Relaxed surfaces of Sr5Ge7Ni8As5Zn4K (P4mm)

Miller indices refer to the conventional cell with roughly a = 4.1 Å, c = 33.9 Å. A slab's termination, or an adsorbate's site, needn't be the most stable one. Unless it was free, the lattice is the bulk crystal's, which may come from another functional.

A (001) slab (10 As, 14 Ge, 2 K, 16 Ni, 10 Sr and 8 Zn atoms), relaxed in r2SCAN with the first 50 atoms held:
60
Lattice="5.805 0 0 0 5.805 0 0 0 50.2487" pbc="T T F"
As 2.903 0 12.8
As 0 2.903 12.8
Sr 0 0 14.223
Sr 2.903 2.903 14.223
As 2.903 0 16.005
As 0 2.903 16.005
Ni 1.451 1.451 17.094
Ni 4.354 1.451 17.094
Ni 1.451 4.354 17.094
Ni 4.354 4.354 17.094
Ge 0 0 18.246
Ge 2.903 2.903 18.246
Sr 2.903 0 19.715
Sr 0 2.903 19.715
Ge 0 0 21.199
Ge 2.903 2.903 21.199
Ni 1.451 1.451 22.33
Ni 4.354 1.451 22.33
Ni 1.451 4.354 22.33
Ni 4.354 4.354 22.33
Ge 2.903 0 23.468
Ge 0 2.903 23.468
Sr 0 0 24.954
Sr 2.903 2.903 24.954
Ge 2.903 0 26.439
Ge 0 2.903 26.439
Ni 1.451 1.451 27.577
Ni 4.354 1.451 27.577
Ni 1.451 4.354 27.577
Ni 4.354 4.354 27.577
Ge 0 0 28.709
Ge 2.903 2.903 28.709
Sr 2.903 0 30.192
Sr 0 2.903 30.192
Ge 0 0 31.658
Ge 2.903 2.903 31.658
Ni 1.451 1.451 32.812
Ni 4.354 1.451 32.812
Ni 1.451 4.354 32.812
Ni 4.354 4.354 32.812
As 2.903 0 33.906
As 0 2.903 33.906
Sr 0 0 35.642
Sr 2.903 2.903 35.642
As 2.903 0 37.096
As 0 2.903 37.096
Zn 1.451 1.451 38.751
Zn 4.354 1.451 38.751
Zn 1.451 4.354 38.751
Zn 4.354 4.354 38.751
K 2.903 0 8.226
As 0 0 9.744
As 2.903 2.903 9.744
Zn 1.43 1.472 11.149
Zn 4.375 1.472 11.149
Zn 1.43 4.333 11.149
Zn 4.375 4.333 11.149
Ge 0 0 40.297
Ge 2.903 2.903 40.297
K 0 2.903 41.91

A (001) slab (10 As, 14 Ge, 2 K, 16 Ni, 10 Sr and 8 Zn atoms), relaxed in r2SCAN with the first 31 atoms held:
60
Lattice="5.805 0 0 0 5.805 0 0 0 50.2487" pbc="T T F"
K 2.903 0 6.976
As 0 0 8.494
As 2.903 2.903 8.494
Zn 1.43 1.472 9.899
Zn 4.375 1.472 9.899
Zn 1.43 4.333 9.899
Zn 4.375 4.333 9.899
As 2.903 0 11.55
As 0 2.903 11.55
Sr 0 0 12.973
Sr 2.903 2.903 12.973
As 2.903 0 14.755
As 0 2.903 14.755
Ni 1.451 1.451 15.844
Ni 4.354 1.451 15.844
Ni 1.451 4.354 15.844
Ni 4.354 4.354 15.844
Ge 0 0 16.996
Ge 2.903 2.903 16.996
Sr 2.903 0 18.465
Sr 0 2.903 18.465
Ge 0 0 19.949
Ge 2.903 2.903 19.949
Ni 1.451 1.451 21.08
Ni 4.354 1.451 21.08
Ni 1.451 4.354 21.08
Ni 4.354 4.354 21.08
Ge 2.903 0 22.218
Ge 0 2.903 22.218
Sr 0 0 23.704
Sr 2.903 2.903 23.704
Ge 2.903 0 25.191
Ge 0 2.903 25.191
Ni 1.451 1.451 26.327
Ni 4.354 1.451 26.327
Ni 1.451 4.354 26.327
Ni 4.354 4.354 26.327
Ge 0 0 27.463
Ge 2.903 2.903 27.463
Sr 2.903 0 28.94
Sr 0 2.903 28.939
Ge 0 0 30.401
Ge 2.903 2.903 30.401
Ni 1.452 1.451 31.555
Ni 4.353 1.451 31.555
Ni 1.452 4.354 31.555
Ni 4.353 4.354 31.555
As 0 2.903 32.645
As 2.903 0 32.652
Sr 0 0 34.363
Sr 2.903 2.903 34.363
As 0 2.903 35.741
As 2.903 0 35.761
Zn 1.45 1.453 37.423
Zn 4.355 1.453 37.423
Zn 1.45 4.352 37.423
Zn 4.355 4.352 37.423
Ge 0 0 38.958
Ge 2.903 2.903 38.958
K 0 2.903 40.567

A (001) slab with H added as an adsorbate (20 As, 28 Ge, 1 H, 4 K, 32 Ni, 20 Sr and 16 Zn atoms), relaxed in r2SCAN with the first 62 atoms held:
121
Lattice="5.805 5.805 0 -5.805 5.805 0 0 0 50.2487" pbc="T T F"
K -2.903 5.805 6.976
K 2.903 5.805 6.976
As 0 0 8.494
As -2.903 2.903 8.494
As 2.903 2.903 8.494
As 0 5.805 8.494
Zn -1.43 1.472 9.899
Zn 1.43 1.472 9.899
Zn -1.43 4.333 9.899
Zn 1.43 4.333 9.899
Zn -1.43 7.277 9.899
Zn 1.43 7.277 9.899
Zn -1.43 10.138 9.899
Zn 1.43 10.138 9.899
As 0 2.903 11.55
As -2.903 5.805 11.55
As 2.903 5.805 11.55
As 0 8.708 11.55
Sr 0 0 12.973
Sr -2.903 2.903 12.973
Sr 2.903 2.903 12.973
Sr 0 5.805 12.973
As 0 2.903 14.755
As -2.903 5.805 14.755
As 2.903 5.805 14.755
As 0 8.708 14.755
Ni -1.451 1.451 15.844
Ni 1.451 1.451 15.844
Ni -4.354 4.354 15.844
Ni -1.451 4.354 15.844
Ni 1.451 4.354 15.844
Ni 4.354 4.354 15.844
Ni -1.451 7.256 15.844
Ni 1.451 7.256 15.844
Ge 0 0 16.996
Ge -2.903 2.903 16.996
Ge 2.903 2.903 16.996
Ge 0 5.805 16.996
Sr 0 2.903 18.465
Sr -2.903 5.805 18.465
Sr 2.903 5.805 18.465
Sr 0 8.708 18.465
Ge 0 0 19.949
Ge -2.903 2.903 19.949
Ge 2.903 2.903 19.949
Ge 0 5.805 19.949
Ni -1.451 1.451 21.08
Ni 1.451 1.451 21.08
Ni -4.354 4.354 21.08
Ni -1.451 4.354 21.08
Ni 1.451 4.354 21.08
Ni 4.354 4.354 21.08
Ni -1.451 7.256 21.08
Ni 1.451 7.256 21.08
Ge 0 2.903 22.218
Ge -2.903 5.805 22.218
Ge 2.903 5.805 22.218
Ge 0 8.708 22.218
Sr 0 0 23.704
Sr -2.903 2.903 23.704
Sr 2.903 2.903 23.704
Sr 0 5.805 23.704
Ge -0.001 2.903 25.19
Ge -2.903 5.803 25.191
Ge 2.903 5.807 25.191
Ge 0.001 8.708 25.19
Ni 1.449 1.448 26.329
Ni -1.452 1.452 26.335
Ni -4.354 4.353 26.335
Ni -1.452 4.353 26.335
Ni 1.449 4.357 26.329
Ni 4.356 4.357 26.329
Ni -1.449 7.253 26.329
Ni 1.452 7.258 26.335
Ge 0 0 27.467
Ge -2.903 2.903 27.471
Ge 2.903 2.903 27.451
Ge 0 5.805 27.467
Sr 0.005 2.903 28.954
Sr -2.903 5.81 28.954
Sr 2.903 5.8 28.954
Sr -0.005 8.708 28.954
Ge 0 0 30.411
Ge -2.903 2.903 30.405
Ge 2.903 2.903 30.431
Ge 0 5.805 30.411
Ni -4.35 4.353 31.569
Ni -1.455 4.353 31.569
Ni 1.448 4.36 31.577
Ni 4.357 4.36 31.577
Ni -4.357 7.25 31.577
Ni -1.448 7.25 31.577
Ni 1.455 7.257 31.569
Ni 4.35 7.257 31.569
As -0.003 2.903 32.659
As -2.903 5.802 32.672
As 2.903 5.808 32.672
As 0.003 8.708 32.659
Sr 0 0 34.407
Sr -2.903 2.903 34.437
Sr 2.903 2.903 34.404
Sr 0 5.805 34.407
As 0.004 2.903 35.854
As -2.903 5.801 35.883
As 2.903 5.809 35.883
As -0.004 8.708 35.854
Zn 1.334 1.344 37.503
Zn 1.334 4.461 37.503
Zn -1.334 7.149 37.503
Zn -1.334 10.266 37.503
Zn -1.46 1.479 37.551
Zn -1.46 4.326 37.551
Zn 1.46 7.284 37.551
Zn 1.46 10.131 37.551
Ge 2.903 2.903 38.657
Ge 0 0 39.122
Ge -2.903 2.903 39.13
Ge 0 5.805 39.122
H 2.903 2.903 40.233
K 0.082 2.903 40.61
K -0.082 8.708 40.61

A (001) slab with H added as an adsorbate (20 As, 28 Ge, 1 H, 4 K, 32 Ni, 20 Sr and 16 Zn atoms), relaxed in r2SCAN with the first 62 atoms held:
121
Lattice="5.805 5.805 0 -5.805 5.805 0 0 0 50.2487" pbc="T T F"
K -2.903 5.805 6.976
K 2.903 5.805 6.976
As 0 0 8.494
As -2.903 2.903 8.494
As 2.903 2.903 8.494
As 0 5.805 8.494
Zn -1.43 1.472 9.899
Zn 1.43 1.472 9.899
Zn -1.43 4.333 9.899
Zn 1.43 4.333 9.899
Zn -1.43 7.277 9.899
Zn 1.43 7.277 9.899
Zn -1.43 10.138 9.899
Zn 1.43 10.138 9.899
As 0 2.903 11.55
As -2.903 5.805 11.55
As 2.903 5.805 11.55
As 0 8.708 11.55
Sr 0 0 12.973
Sr -2.903 2.903 12.973
Sr 2.903 2.903 12.973
Sr 0 5.805 12.973
As 0 2.903 14.755
As -2.903 5.805 14.755
As 2.903 5.805 14.755
As 0 8.708 14.755
Ni -1.451 1.451 15.844
Ni 1.451 1.451 15.844
Ni -4.354 4.354 15.844
Ni -1.451 4.354 15.844
Ni 1.451 4.354 15.844
Ni 4.354 4.354 15.844
Ni -1.451 7.256 15.844
Ni 1.451 7.256 15.844
Ge 0 0 16.996
Ge -2.903 2.903 16.996
Ge 2.903 2.903 16.996
Ge 0 5.805 16.996
Sr 0 2.903 18.465
Sr -2.903 5.805 18.465
Sr 2.903 5.805 18.465
Sr 0 8.708 18.465
Ge 0 0 19.949
Ge -2.903 2.903 19.949
Ge 2.903 2.903 19.949
Ge 0 5.805 19.949
Ni -1.451 1.451 21.08
Ni 1.451 1.451 21.08
Ni -4.354 4.354 21.08
Ni -1.451 4.354 21.08
Ni 1.451 4.354 21.08
Ni 4.354 4.354 21.08
Ni -1.451 7.256 21.08
Ni 1.451 7.256 21.08
Ge 0 2.903 22.218
Ge -2.903 5.805 22.218
Ge 2.903 5.805 22.218
Ge 0 8.708 22.218
Sr 0 0 23.704
Sr -2.903 2.903 23.704
Sr 2.903 2.903 23.704
Sr 0 5.805 23.704
Ge 0.001 2.901 25.188
Ge -2.902 5.805 25.192
Ge 2.904 5.805 25.19
Ge 0.001 8.708 25.19
Ni -1.45 1.451 26.332
Ni 1.451 1.452 26.332
Ni -4.354 4.354 26.331
Ni -1.451 4.352 26.329
Ni 1.454 4.351 26.33
Ni -1.451 7.257 26.328
Ni 1.454 7.258 26.329
Ni -1.45 10.159 26.332
Ge -2.902 2.903 27.465
Ge -5.804 5.805 27.467
Ge 0.001 5.805 27.457
Ge -2.9 8.706 27.465
Sr 0 2.904 28.947
Sr 2.902 5.805 28.946
Sr -2.898 5.804 28.95
Sr 0.003 8.704 28.952
Ge -0.001 0 30.406
Ge -2.903 2.903 30.404
Ge 0.001 5.806 30.417
Ge -2.901 8.706 30.4
Ni -1.454 4.348 31.57
Ni -4.345 4.362 31.566
Ni 1.46 4.354 31.563
Ni 1.471 7.246 31.574
Ni -4.348 7.251 31.559
Ni -1.452 7.262 31.568
Ni 4.347 7.257 31.567
Ni -1.448 10.152 31.56
As 0.006 2.897 32.644
As 0.011 8.706 32.646
As -2.897 5.809 32.667
As 2.915 5.793 32.672
Sr -2.924 2.932 34.437
Sr -5.786 5.794 34.4
Sr -0.007 5.809 34.384
Sr -2.881 8.682 34.408
As -0.014 2.888 35.758
As 2.915 5.836 35.774
As -0.031 8.713 35.912
As -2.918 5.812 35.965
Zn 1.497 4.3 37.309
Zn -1.23 7.035 37.447
Zn -1.418 1.453 37.516
Zn 1.403 1.506 37.518
Zn 4.343 4.43 37.498
Zn 1.517 7.259 37.511
Zn -1.388 4.288 37.552
Zn 1.449 10.131 37.583
H -1.932 7.625 38.934
Ge 0.239 5.643 39.041
Ge 0 0.021 39.091
Ge -2.864 2.873 39.085
Ge 2.803 3.115 39.143
K -0.009 8.619 40.564
K -0.063 2.852 40.789

A (001) slab with CO added as an adsorbate (20 As, 1 C, 28 Ge, 4 K, 32 Ni, 1 O, 20 Sr and 16 Zn atoms), relaxed in r2SCAN with the first 62 atoms held:
122
Lattice="5.805 5.805 0 -5.805 5.805 0 0 0 50.2487" pbc="T T F"
K -2.903 5.805 6.976
K 2.903 5.805 6.976
As 0 0 8.494
As -2.903 2.903 8.494
As 2.903 2.903 8.494
As 0 5.805 8.494
Zn -1.43 1.472 9.899
Zn 1.43 1.472 9.899
Zn -1.43 4.333 9.899
Zn 1.43 4.333 9.899
Zn -1.43 7.277 9.899
Zn 1.43 7.277 9.899
Zn -1.43 10.138 9.899
Zn 1.43 10.138 9.899
As 0 2.903 11.55
As -2.903 5.805 11.55
As 2.903 5.805 11.55
As 0 8.708 11.55
Sr 0 0 12.973
Sr -2.903 2.903 12.973
Sr 2.903 2.903 12.973
Sr 0 5.805 12.973
As 0 2.903 14.755
As -2.903 5.805 14.755
As 2.903 5.805 14.755
As 0 8.708 14.755
Ni -1.451 1.451 15.844
Ni 1.451 1.451 15.844
Ni -4.354 4.354 15.844
Ni -1.451 4.354 15.844
Ni 1.451 4.354 15.844
Ni 4.354 4.354 15.844
Ni -1.451 7.256 15.844
Ni 1.451 7.256 15.844
Ge 0 0 16.996
Ge -2.903 2.903 16.996
Ge 2.903 2.903 16.996
Ge 0 5.805 16.996
Sr 0 2.903 18.465
Sr -2.903 5.805 18.465
Sr 2.903 5.805 18.465
Sr 0 8.708 18.465
Ge 0 0 19.949
Ge -2.903 2.903 19.949
Ge 2.903 2.903 19.949
Ge 0 5.805 19.949
Ni -1.451 1.451 21.08
Ni 1.451 1.451 21.08
Ni -4.354 4.354 21.08
Ni -1.451 4.354 21.08
Ni 1.451 4.354 21.08
Ni 4.354 4.354 21.08
Ni -1.451 7.256 21.08
Ni 1.451 7.256 21.08
Ge 0 2.903 22.218
Ge -2.903 5.805 22.218
Ge 2.903 5.805 22.218
Ge 0 8.708 22.218
Sr 0 0 23.704
Sr -2.903 2.903 23.704
Sr 2.903 2.903 23.704
Sr 0 5.805 23.704
Ge 0 2.901 25.186
Ge -2.903 5.805 25.187
Ge 2.902 5.805 25.187
Ge 0 8.709 25.186
Ni -1.45 1.449 26.33
Ni 1.45 1.45 26.33
Ni -4.355 4.355 26.33
Ni -1.452 4.353 26.328
Ni 1.451 4.352 26.328
Ni 4.355 4.356 26.33
Ni -1.452 7.258 26.328
Ni 1.451 7.258 26.328
Ge 0 0 27.468
Ge -2.903 2.902 27.459
Ge 2.902 2.903 27.459
Ge -0.001 5.805 27.456
Sr -2.901 5.805 28.949
Sr 2.899 5.805 28.949
Sr -0.001 2.902 28.95
Sr -0.001 8.708 28.95
Ge 2.901 2.903 30.416
Ge -0.002 5.805 30.408
Ge 5.803 5.805 30.4
Ge 2.901 8.707 30.416
Ni -1.446 4.349 31.567
Ni 1.443 4.35 31.567
Ni -4.354 4.367 31.57
Ni 4.351 4.367 31.571
Ni -4.354 7.243 31.57
Ni 4.351 7.243 31.571
Ni -1.446 7.261 31.567
Ni 1.443 7.26 31.567
As -0.001 2.893 32.655
As -2.89 5.805 32.663
As 2.887 5.805 32.664
As -0.001 8.717 32.655
Sr 2.9 2.902 34.375
Sr -0.002 5.805 34.423
Sr 2.9 8.708 34.375
Sr 5.802 5.805 34.466
As -0.003 2.914 35.918
As -2.932 5.805 35.913
As 2.927 5.805 35.913
As -0.003 8.696 35.918
Zn -1.647 4.187 37.474
Zn 1.643 4.185 37.473
Zn -1.647 7.423 37.474
Zn 1.643 7.425 37.473
Zn 1.408 1.431 37.649
Zn 1.408 10.179 37.649
Zn -1.414 1.432 37.65
Zn -1.414 10.178 37.65
Ge 0 5.805 38.569
Ge 2.9 2.902 39.19
Ge 5.802 5.805 39.212
Ge 2.9 8.709 39.19
C -0.013 5.805 40.397
K -0.003 2.874 40.778
K -0.003 8.736 40.778
O -0.025 5.805 41.58

A (001) slab with CO added as an adsorbate (20 As, 1 C, 28 Ge, 4 K, 32 Ni, 1 O, 20 Sr and 16 Zn atoms), relaxed in r2SCAN with the first 62 atoms held:
122
Lattice="5.805 5.805 0 -5.805 5.805 0 0 0 50.2487" pbc="T T F"
K -2.903 5.805 6.976
K 2.903 5.805 6.976
As 0 0 8.494
As -2.903 2.903 8.494
As 2.903 2.903 8.494
As 0 5.805 8.494
Zn -1.43 1.472 9.899
Zn 1.43 1.472 9.899
Zn -1.43 4.333 9.899
Zn 1.43 4.333 9.899
Zn -1.43 7.277 9.899
Zn 1.43 7.277 9.899
Zn -1.43 10.138 9.899
Zn 1.43 10.138 9.899
As 0 2.903 11.55
As -2.903 5.805 11.55
As 2.903 5.805 11.55
As 0 8.708 11.55
Sr 0 0 12.973
Sr -2.903 2.903 12.973
Sr 2.903 2.903 12.973
Sr 0 5.805 12.973
As 0 2.903 14.755
As -2.903 5.805 14.755
As 2.903 5.805 14.755
As 0 8.708 14.755
Ni -1.451 1.451 15.844
Ni 1.451 1.451 15.844
Ni -4.354 4.354 15.844
Ni -1.451 4.354 15.844
Ni 1.451 4.354 15.844
Ni 4.354 4.354 15.844
Ni -1.451 7.256 15.844
Ni 1.451 7.256 15.844
Ge 0 0 16.996
Ge -2.903 2.903 16.996
Ge 2.903 2.903 16.996
Ge 0 5.805 16.996
Sr 0 2.903 18.465
Sr -2.903 5.805 18.465
Sr 2.903 5.805 18.465
Sr 0 8.708 18.465
Ge 0 0 19.949
Ge -2.903 2.903 19.949
Ge 2.903 2.903 19.949
Ge 0 5.805 19.949
Ni -1.451 1.451 21.08
Ni 1.451 1.451 21.08
Ni -4.354 4.354 21.08
Ni -1.451 4.354 21.08
Ni 1.451 4.354 21.08
Ni 4.354 4.354 21.08
Ni -1.451 7.256 21.08
Ni 1.451 7.256 21.08
Ge 0 2.903 22.218
Ge -2.903 5.805 22.218
Ge 2.903 5.805 22.218
Ge 0 8.708 22.218
Sr 0 0 23.704
Sr -2.903 2.903 23.704
Sr 2.903 2.903 23.704
Sr 0 5.805 23.704
Ge 0 2.903 25.191
Ge -2.902 5.805 25.195
Ge 2.903 5.805 25.195
Ge 0.001 8.708 25.193
Ni -1.45 1.451 26.332
Ni 1.451 1.452 26.331
Ni -4.353 4.353 26.332
Ni -1.45 4.354 26.332
Ni 1.451 4.353 26.331
Ni -1.45 7.256 26.332
Ni 1.452 7.257 26.332
Ni -1.45 10.159 26.332
Ge -2.901 2.903 27.467
Ge -5.803 5.805 27.466
Ge 0.002 5.805 27.466
Ge -2.901 8.708 27.465
Sr -2.901 5.806 28.949
Sr 2.904 5.804 28.949
Sr 0.003 2.903 28.951
Sr 0.001 8.708 28.951
Ge -2.901 2.903 30.407
Ge -5.803 5.805 30.408
Ge 0.002 5.806 30.408
Ge -2.9 8.708 30.41
Ni -4.347 4.358 31.567
Ni -1.452 4.356 31.565
Ni 1.457 4.359 31.567
Ni 4.354 4.357 31.568
Ni -4.348 7.251 31.567
Ni -1.451 7.253 31.568
Ni 1.458 7.252 31.567
Ni 4.353 7.254 31.565
As 0.004 2.903 32.648
As 0.004 8.708 32.649
As -2.899 5.805 32.676
As 2.906 5.806 32.676
Sr -2.898 2.903 34.393
Sr -5.8 5.804 34.391
Sr 0.005 5.806 34.391
Sr -2.897 8.708 34.397
As 0.006 2.903 35.775
As -2.897 5.807 35.833
As 2.908 5.803 35.833
As 0.006 8.708 35.776
Zn -1.43 1.47 37.469
Zn 1.427 1.458 37.469
Zn -1.43 4.335 37.469
Zn 1.427 4.347 37.469
Zn -1.414 7.265 37.471
Zn 1.441 7.275 37.472
Zn 1.441 10.14 37.472
Zn -1.414 10.151 37.471
Ge -2.896 2.903 39.023
Ge -5.799 5.807 39.024
Ge 0.006 5.803 39.024
Ge -2.894 8.708 38.985
K 0.006 2.903 40.665
K -0.004 8.708 40.667
C -2.629 8.708 42.107
O 2.134 2.903 42.576

A (001) slab (20 As, 28 Ge, 4 K, 32 Ni, 20 Sr and 16 Zn atoms), relaxed in r2SCAN with the first 62 atoms held:
120
Lattice="5.805 5.805 0 -5.805 5.805 0 0 0 50.2487" pbc="T T F"
K -2.903 5.805 6.976
K 2.903 5.805 6.976
As 0 0 8.494
As -2.903 2.903 8.494
As 2.903 2.903 8.494
As 0 5.805 8.494
Zn -1.43 1.472 9.899
Zn 1.43 1.472 9.899
Zn -1.43 4.333 9.899
Zn 1.43 4.333 9.899
Zn -1.43 7.277 9.899
Zn 1.43 7.277 9.899
Zn -1.43 10.138 9.899
Zn 1.43 10.138 9.899
As 0 2.903 11.55
As -2.903 5.805 11.55
As 2.903 5.805 11.55
As 0 8.708 11.55
Sr 0 0 12.973
Sr -2.903 2.903 12.973
Sr 2.903 2.903 12.973
Sr 0 5.805 12.973
As 0 2.903 14.755
As -2.903 5.805 14.755
As 2.903 5.805 14.755
As 0 8.708 14.755
Ni -1.451 1.451 15.844
Ni 1.451 1.451 15.844
Ni -4.354 4.354 15.844
Ni -1.451 4.354 15.844
Ni 1.451 4.354 15.844
Ni 4.354 4.354 15.844
Ni -1.451 7.256 15.844
Ni 1.451 7.256 15.844
Ge 0 0 16.996
Ge -2.903 2.903 16.996
Ge 2.903 2.903 16.996
Ge 0 5.805 16.996
Sr 0 2.903 18.465
Sr -2.903 5.805 18.465
Sr 2.903 5.805 18.465
Sr 0 8.708 18.465
Ge 0 0 19.949
Ge -2.903 2.903 19.949
Ge 2.903 2.903 19.949
Ge 0 5.805 19.949
Ni -1.451 1.451 21.08
Ni 1.451 1.451 21.08
Ni -4.354 4.354 21.08
Ni -1.451 4.354 21.08
Ni 1.451 4.354 21.08
Ni 4.354 4.354 21.08
Ni -1.451 7.256 21.08
Ni 1.451 7.256 21.08
Ge 0 2.903 22.218
Ge -2.903 5.805 22.218
Ge 2.903 5.805 22.218
Ge 0 8.708 22.218
Sr 0 0 23.704
Sr -2.903 2.903 23.704
Sr 2.903 2.903 23.704
Sr 0 5.805 23.704
Ge 0 2.902 25.195
Ge -2.902 5.805 25.196
Ge 2.902 5.805 25.195
Ge 0 8.708 25.195
Ni -1.45 1.45 26.332
Ni 1.45 1.45 26.333
Ni -4.355 4.355 26.333
Ni -1.451 4.353 26.332
Ni 1.451 4.353 26.332
Ni 4.355 4.355 26.332
Ni -1.451 7.257 26.332
Ni 1.451 7.257 26.332
Ge 0 0 27.471
Ge -2.903 2.903 27.466
Ge 2.903 2.902 27.466
Ge 0 5.805 27.468
Sr 0.001 2.903 28.951
Sr -2.901 5.805 28.953
Sr 2.903 5.805 28.951
Sr 0.001 8.707 28.951
Ge -2.901 2.903 30.411
Ge -5.803 5.805 30.409
Ge 0.001 5.805 30.409
Ge -2.901 8.707 30.411
Ni -4.345 4.361 31.568
Ni -1.45 4.354 31.57
Ni 1.454 4.357 31.568
Ni 4.348 4.361 31.568
Ni -4.345 7.249 31.568
Ni 4.348 7.249 31.568
Ni -1.45 7.256 31.57
Ni 1.454 7.253 31.568
As 0.004 2.897 32.652
As -2.897 5.805 32.682
As 2.899 5.805 32.684
As 0.004 8.713 32.652
Sr -2.9 2.904 34.387
Sr -5.803 5.805 34.383
Sr 0 5.805 34.394
Sr -2.9 8.706 34.387
As 0.002 2.902 35.743
As 0.002 8.708 35.743
As -2.904 5.805 35.803
As 2.907 5.805 35.794
Zn -1.433 1.467 37.442
Zn 1.437 1.469 37.444
Zn -1.435 4.339 37.443
Zn 1.436 4.341 37.438
Zn -1.435 7.271 37.443
Zn 1.436 7.269 37.438
Zn -1.433 10.143 37.442
Zn 1.437 10.141 37.444
Ge 0 0 38.979
Ge 2.903 2.907 38.977
Ge 0.001 5.805 38.977
Ge 2.903 8.703 38.977
K 0.002 2.903 40.578
K 0.002 8.707 40.578
